Relaxed surfaces of HfTaC (Pnma)

Miller indices refer to the conventional cell with roughly a = 11.0 Å, b = 3.2 Å, c = 5.1 Å. A slab's termination, or an adsorbate's site, needn't be the most stable one. Unless it was free, the lattice is the bulk crystal's, which may come from another functional.

A (101) slab (8 C, 8 Hf and 8 Ta atoms), relaxed in r2SCAN with the first 10 atoms held:
24
Lattice="3.2215 0 0 0 12.056 0 0 0 23.5624" pbc="T T F"
C 2.416 3.056 9.912
C 2.416 9.191 10.141
Ta 2.416 5.15 10.481
Ta 0.805 10.541 10.778
Hf 0.805 2.628 11.45
Hf 2.416 8.107 12.112
Ta 2.416 0.194 12.784
Ta 0.805 5.584 13.081
C 0.805 1.544 13.422
C 0.805 7.679 13.651
Hf 2.416 5.887 7.522
Ta 2.416 10.018 8.27
Ta 0.805 3.504 8.544
C 0.805 11.382 8.653
C 0.805 5.539 9.028
Hf 2.416 0.794 9.352
Hf 0.805 7.718 9.468
Hf 2.416 3.017 14.094
Hf 0.805 9.941 14.21
C 2.416 5.196 14.534
C 2.416 11.409 14.909
Ta 2.416 7.231 15.019
Ta 0.805 0.717 15.293
Hf 0.805 4.847 16.041

A (101) slab (8 C, 8 Hf and 8 Ta atoms), relaxed in r2SCAN with the first 12 atoms held:
24
Lattice="3.2215 0 0 0 12.056 0 0 0 23.5624" pbc="T T F"
Hf 2.416 5.887 6.272
Ta 2.416 10.018 7.02
Ta 0.805 3.504 7.294
C 0.805 11.382 7.403
C 0.805 5.539 7.778
Hf 2.416 0.794 8.102
Hf 0.805 7.718 8.218
C 2.416 3.056 8.662
C 2.416 9.191 8.891
Ta 2.416 5.15 9.231
Ta 0.805 10.541 9.528
Hf 0.805 2.628 10.2
Hf 2.416 8.251 10.921
Ta 2.416 0.162 11.476
Ta 0.805 5.647 11.811
C 0.805 1.552 12.107
C 0.805 7.763 12.467
Hf 2.416 3.053 12.778
Hf 0.805 10.005 13.029
C 2.416 5.23 13.257
C 2.416 11.481 13.67
Ta 2.416 7.253 13.794
Ta 0.805 0.802 14.001
Hf 0.805 4.825 14.748

A (101) slab with F added as an adsorbate (16 C, 1 F, 16 Hf and 16 Ta atoms), relaxed in r2SCAN with the first 24 atoms held:
49
Lattice="6.443 0 0 0 12.056 0 0 0 23.5624" pbc="T T F"
Hf 2.416 5.887 6.272
Hf 5.638 5.887 6.272
Ta 2.416 10.018 7.02
Ta 5.638 10.018 7.02
Ta 0.805 3.504 7.294
Ta 4.027 3.504 7.294
C 0.805 11.382 7.403
C 4.027 11.382 7.403
C 0.805 5.539 7.778
C 4.027 5.539 7.778
Hf 2.416 0.794 8.102
Hf 5.638 0.794 8.102
Hf 0.805 7.718 8.218
Hf 4.027 7.718 8.218
C 2.416 3.056 8.662
C 5.638 3.056 8.662
C 2.416 9.191 8.891
C 5.638 9.191 8.891
Ta 2.416 5.15 9.231
Ta 5.638 5.15 9.231
Ta 0.805 10.541 9.528
Ta 4.027 10.541 9.528
Hf 0.805 2.628 10.2
Hf 4.027 2.628 10.2
Hf 2.416 8.238 10.901
Hf 5.637 8.222 10.913
Ta 2.416 0.166 11.458
Ta 5.637 0.168 11.459
Ta 0.8 5.634 11.831
Ta 4.031 5.634 11.831
C 0.801 1.554 12.103
C 4.031 1.554 12.103
C 0.798 7.747 12.454
C 4.034 7.747 12.454
Hf 2.416 3.052 12.748
Hf 5.637 3.045 12.811
Hf 0.806 9.997 12.997
Hf 4.025 9.997 12.998
C 2.416 5.224 13.293
C 5.637 5.211 13.293
C 2.416 11.467 13.634
C 5.637 11.464 13.653
Ta 5.637 7.233 13.81
Ta 2.416 7.283 13.753
Ta 0.812 0.791 13.986
Ta 4.02 0.792 13.986
Hf 0.863 4.817 14.832
Hf 3.969 4.817 14.832
F 2.417 4.565 16.269

A (101) slab with F added as an adsorbate (16 C, 1 F, 16 Hf and 16 Ta atoms), relaxed in r2SCAN with the first 24 atoms held:
49
Lattice="6.443 0 0 0 12.056 0 0 0 23.5624" pbc="T T F"
Hf 2.416 5.887 6.272
Hf 5.638 5.887 6.272
Ta 2.416 10.018 7.02
Ta 5.638 10.018 7.02
Ta 0.805 3.504 7.294
Ta 4.027 3.504 7.294
C 0.805 11.382 7.403
C 4.027 11.382 7.403
C 0.805 5.539 7.778
C 4.027 5.539 7.778
Hf 2.416 0.794 8.102
Hf 5.638 0.794 8.102
Hf 0.805 7.718 8.218
Hf 4.027 7.718 8.218
C 2.416 3.056 8.662
C 5.638 3.056 8.662
C 2.416 9.191 8.891
C 5.638 9.191 8.891
Ta 2.416 5.15 9.231
Ta 5.638 5.15 9.231
Ta 0.805 10.541 9.528
Ta 4.027 10.541 9.528
Hf 0.805 2.628 10.2
Hf 4.027 2.628 10.2
Hf 2.415 8.234 10.911
Hf 5.639 8.234 10.911
Ta 2.416 0.166 11.462
Ta 5.638 0.166 11.462
Ta 0.805 5.637 11.835
Ta 4.027 5.642 11.807
C 0.805 1.553 12.106
C 4.027 1.555 12.104
C 0.805 7.75 12.462
C 4.027 7.753 12.459
Hf 2.414 3.051 12.781
Hf 5.64 3.051 12.781
Hf 0.805 9.998 13.004
Hf 4.027 9.996 13.003
C 2.416 5.218 13.274
C 5.638 5.218 13.274
C 2.417 11.467 13.648
C 5.637 11.467 13.648
Ta 2.416 7.248 13.786
Ta 5.637 7.248 13.786
Ta 0.805 0.789 13.991
Ta 4.027 0.79 13.987
Hf 4.027 4.791 14.742
Hf 0.805 4.846 14.912
F 0.805 4.436 16.791
